Relaxed structures from a DFT study of CHNH2 adsorbed on Ru(10-11)

They can include metastable forms and reference structures, such as a clean host or a free molecule. Learned potentials proposed many of the starting structures, and made any amorphous part.

A slab (CH3NRu56), relaxed in rev-vdW-DF2 with the first 28 atoms held:
61
Lattice="9.7555 0 0 -4.8777 9.4871 0 0 0 22.5" pbc="T T F"
Ru 3.493 0 6
Ru 8.371 1.355 6
Ru 3.493 2.711 6
Ru -1.385 4.066 6
Ru 3.493 5.421 6
Ru -1.385 6.777 6
Ru 3.493 8.132 6
Ru 0.866 0 6.343
Ru 5.743 1.355 6.343
Ru 0.866 2.711 6.343
Ru 5.744 4.066 6.343
Ru 0.866 5.421 6.343
Ru 5.744 6.777 6.343
Ru 0.866 8.132 6.343
Ru 7.241 0 8.058
Ru 2.363 1.355 8.058
Ru 7.241 2.711 8.058
Ru 2.363 4.066 8.058
Ru -2.515 5.421 8.058
Ru 2.363 6.777 8.058
Ru -2.515 8.132 8.058
Ru 4.614 0 8.401
Ru -0.264 1.355 8.401
Ru 4.614 2.711 8.401
Ru -0.264 4.066 8.401
Ru 4.614 5.421 8.401
Ru -0.264 6.777 8.401
Ru 4.614 8.132 8.401
Ru 6.104 1.361 10.149
Ru 1.227 5.428 10.149
Ru 1.228 8.144 10.145
Ru 1.238 0.001 10.164
Ru 1.22 2.727 10.158
Ru 6.096 4.07 10.15
Ru 6.108 6.787 10.154
Ru -1.381 8.113 10.449
Ru 8.373 0.013 10.489
Ru 3.464 1.362 10.494
Ru -1.389 2.715 10.484
Ru 3.479 4.071 10.493
Ru -1.404 5.425 10.491
Ru 3.475 6.781 10.485
Ru 5.014 2.708 12.147
Ru 0.117 4.106 12.148
Ru 5.019 5.424 12.146
Ru 0.123 6.795 12.145
Ru 4.997 8.107 12.139
Ru 0.115 9.483 12.139
Ru 0.145 1.355 12.194
Ru 7.21 1.363 12.419
Ru 7.221 4.065 12.425
Ru 2.338 5.453 12.42
Ru -2.53 6.788 12.433
Ru 2.344 8.149 12.423
Ru 2.345 0.007 12.505
Ru 2.384 2.764 12.47
C 1.193 0.96 13.942
N 1.883 2.161 14.464
H 0.688 0.366 14.722
H 1.26 2.813 14.956
H 2.696 1.948 15.051

A slab (CH3NRu56), relaxed in rev-vdW-DF2 with the first 28 atoms held:
61
Lattice="9.7555 0 0 -4.8777 9.4871 0 0 0 22.5" pbc="T T F"
Ru 3.493 0 6
Ru 8.371 1.355 6
Ru 3.493 2.711 6
Ru -1.385 4.066 6
Ru 3.493 5.421 6
Ru -1.385 6.777 6
Ru 3.493 8.132 6
Ru 0.866 0 6.343
Ru 5.743 1.355 6.343
Ru 0.866 2.711 6.343
Ru 5.744 4.066 6.343
Ru 0.866 5.421 6.343
Ru 5.744 6.777 6.343
Ru 0.866 8.132 6.343
Ru 7.241 0 8.058
Ru 2.363 1.355 8.058
Ru 7.241 2.711 8.058
Ru 2.363 4.066 8.058
Ru -2.515 5.421 8.058
Ru 2.363 6.777 8.058
Ru -2.515 8.132 8.058
Ru 4.614 0 8.401
Ru -0.264 1.355 8.401
Ru 4.614 2.711 8.401
Ru -0.264 4.066 8.401
Ru 4.614 5.421 8.401
Ru -0.264 6.777 8.401
Ru 4.614 8.132 8.401
Ru 6.103 1.362 10.139
Ru 6.097 4.072 10.148
Ru 6.102 6.777 10.148
Ru 1.224 8.139 10.147
Ru 1.235 0.014 10.162
Ru 1.227 2.718 10.153
Ru 1.214 5.432 10.155
Ru 8.374 0.001 10.498
Ru 3.475 1.379 10.462
Ru -1.384 2.7 10.495
Ru 3.469 4.071 10.491
Ru -1.4 5.427 10.497
Ru 3.476 6.778 10.479
Ru -1.411 8.13 10.478
Ru 4.992 0.008 12.136
Ru 5.003 2.717 12.144
Ru 0.113 1.374 12.202
Ru 0.13 4.085 12.155
Ru 5.003 5.412 12.153
Ru 0.123 6.787 12.15
Ru 5.011 8.154 12.188
Ru 7.185 1.354 12.411
Ru 2.368 2.753 12.427
Ru 7.213 4.057 12.425
Ru 2.346 5.439 12.427
Ru -2.519 6.727 12.422
Ru 2.325 8.135 12.42
Ru -2.494 9.471 12.488
C -3.913 8.981 13.905
N 0.207 0.713 14.25
H 9.027 0.518 14.634
H -3.65 8.356 14.775
H 0.71 1.362 14.868

A slab (CH3NRu56), relaxed in rev-vdW-DF2 with the first 28 atoms held:
61
Lattice="9.7555 0 0 -4.8777 9.4871 0 0 0 22.5" pbc="T T F"
Ru 3.493 0 6
Ru 8.371 1.355 6
Ru 3.493 2.711 6
Ru -1.385 4.066 6
Ru 3.493 5.421 6
Ru -1.385 6.777 6
Ru 3.493 8.132 6
Ru 0.866 0 6.343
Ru 5.743 1.355 6.343
Ru 0.866 2.711 6.343
Ru 5.744 4.066 6.343
Ru 0.866 5.421 6.343
Ru 5.744 6.777 6.343
Ru 0.866 8.132 6.343
Ru 7.241 0 8.058
Ru 2.363 1.355 8.058
Ru 7.241 2.711 8.058
Ru 2.363 4.066 8.058
Ru -2.515 5.421 8.058
Ru 2.363 6.777 8.058
Ru -2.515 8.132 8.058
Ru 4.614 0 8.401
Ru -0.264 1.355 8.401
Ru 4.614 2.711 8.401
Ru -0.264 4.066 8.401
Ru 4.614 5.421 8.401
Ru -0.264 6.777 8.401
Ru 4.614 8.132 8.401
Ru 1.225 0.006 10.149
Ru 6.103 4.077 10.148
Ru 6.089 6.784 10.143
Ru 6.106 1.357 10.154
Ru 1.229 2.724 10.156
Ru 1.234 5.425 10.169
Ru 1.233 8.145 10.171
Ru 8.368 0.026 10.451
Ru 3.472 1.361 10.488
Ru 8.347 2.718 10.484
Ru 3.493 4.049 10.451
Ru -1.381 5.438 10.491
Ru 3.459 6.782 10.485
Ru -1.383 8.127 10.492
Ru 5.001 0.03 12.146
Ru 0.13 1.355 12.141
Ru 5.006 2.727 12.144
Ru 0.126 4.05 12.143
Ru 4.999 5.416 12.139
Ru 4.997 8.148 12.14
Ru 0.079 6.784 12.195
Ru 2.342 0.005 12.425
Ru 7.222 1.352 12.425
Ru 2.344 2.727 12.429
Ru 7.223 4.074 12.424
Ru -2.574 6.784 12.406
Ru 2.363 5.436 12.503
Ru 2.364 8.13 12.505
C 1.91 6.78 14.009
N 0.468 6.79 14.299
H 0.12 5.95 14.776
H 0.133 7.636 14.774
H 2.571 6.771 14.896

A slab (CH3NRu56), relaxed in rev-vdW-DF2 with the first 28 atoms held:
61
Lattice="9.7555 0 0 -4.8777 9.4871 0 0 0 22.5" pbc="T T F"
Ru 3.493 0 6
Ru 8.371 1.355 6
Ru 3.493 2.711 6
Ru -1.385 4.066 6
Ru 3.493 5.421 6
Ru -1.385 6.777 6
Ru 3.493 8.132 6
Ru 0.866 0 6.343
Ru 5.743 1.355 6.343
Ru 0.866 2.711 6.343
Ru 5.744 4.066 6.343
Ru 0.866 5.421 6.343
Ru 5.744 6.777 6.343
Ru 0.866 8.132 6.343
Ru 7.241 0 8.058
Ru 2.363 1.355 8.058
Ru 7.241 2.711 8.058
Ru 2.363 4.066 8.058
Ru -2.515 5.421 8.058
Ru 2.363 6.777 8.058
Ru -2.515 8.132 8.058
Ru 4.614 0 8.401
Ru -0.264 1.355 8.401
Ru 4.614 2.711 8.401
Ru -0.264 4.066 8.401
Ru 4.614 5.421 8.401
Ru -0.264 6.777 8.401
Ru 4.614 8.132 8.401
Ru 1.22 5.426 10.149
Ru 6.102 6.784 10.146
Ru 1.218 0.012 10.15
Ru 6.1 1.355 10.153
Ru 1.23 2.72 10.151
Ru 6.102 4.077 10.165
Ru 1.221 8.14 10.151
Ru 8.356 0.005 10.488
Ru 3.488 1.367 10.483
Ru 8.35 2.715 10.481
Ru 3.495 4.068 10.484
Ru -1.405 5.43 10.491
Ru 3.471 6.793 10.485
Ru -1.409 8.131 10.487
Ru 0.134 1.366 12.144
Ru 0.134 4.072 12.145
Ru 4.986 5.477 12.133
Ru 0.149 6.774 12.145
Ru 5.02 8.149 12.146
Ru 0.103 9.454 12.133
Ru 5.015 2.724 12.202
Ru 2.345 0.023 12.422
Ru 2.344 2.72 12.42
Ru 2.344 5.413 12.424
Ru -2.534 6.809 12.42
Ru 2.349 8.133 12.427
Ru 7.253 1.289 12.473
Ru 7.274 4.12 12.522
C 6.244 2.696 13.815
H 6.564 1.725 14.338
N 6.63 3.848 14.572
H 5.881 4.489 14.839
H 7.34 3.724 15.3

A slab (CH3NRu56), relaxed in rev-vdW-DF2 with the first 28 atoms held:
61
Lattice="9.7555 0 0 -4.8777 9.4871 0 0 0 22.5" pbc="T T F"
Ru 3.493 0 6
Ru 8.371 1.355 6
Ru 3.493 2.711 6
Ru -1.385 4.066 6
Ru 3.493 5.421 6
Ru -1.385 6.777 6
Ru 3.493 8.132 6
Ru 0.866 0 6.343
Ru 5.743 1.355 6.343
Ru 0.866 2.711 6.343
Ru 5.744 4.066 6.343
Ru 0.866 5.421 6.343
Ru 5.744 6.777 6.343
Ru 0.866 8.132 6.343
Ru 7.241 0 8.058
Ru 2.363 1.355 8.058
Ru 7.241 2.711 8.058
Ru 2.363 4.066 8.058
Ru -2.515 5.421 8.058
Ru 2.363 6.777 8.058
Ru -2.515 8.132 8.058
Ru 4.614 0 8.401
Ru -0.264 1.355 8.401
Ru 4.614 2.711 8.401
Ru -0.264 4.066 8.401
Ru 4.614 5.421 8.401
Ru -0.264 6.777 8.401
Ru 4.614 8.132 8.401
Ru 6.095 1.359 10.149
Ru 6.102 4.076 10.139
Ru 6.101 6.78 10.136
Ru 1.226 8.139 10.147
Ru 1.215 2.725 10.153
Ru 1.233 5.428 10.153
Ru -3.671 9.484 10.174
Ru 8.354 0.008 10.483
Ru 3.466 1.358 10.489
Ru -1.395 2.72 10.489
Ru 3.478 4.073 10.481
Ru -1.41 5.434 10.493
Ru 3.498 6.785 10.498
Ru -1.406 8.132 10.499
Ru 5.013 2.714 12.142
Ru 0.154 6.782 12.143
Ru 5.009 0.005 12.15
Ru 0.135 1.373 12.151
Ru 0.128 4.075 12.151
Ru 5.006 5.417 12.205
Ru 5.012 8.18 12.19
Ru 2.371 0.073 12.431
Ru 7.214 1.352 12.425
Ru 2.346 2.734 12.428
Ru 7.245 4.013 12.413
Ru 2.334 5.423 12.426
Ru 2.324 8.15 12.417
Ru -2.442 6.8 12.506
C 5.536 6.659 13.713
H 4.819 7.479 14.091
N -3.086 6.526 14.58
H 6.845 5.593 14.957
H -2.913 7.275 15.256
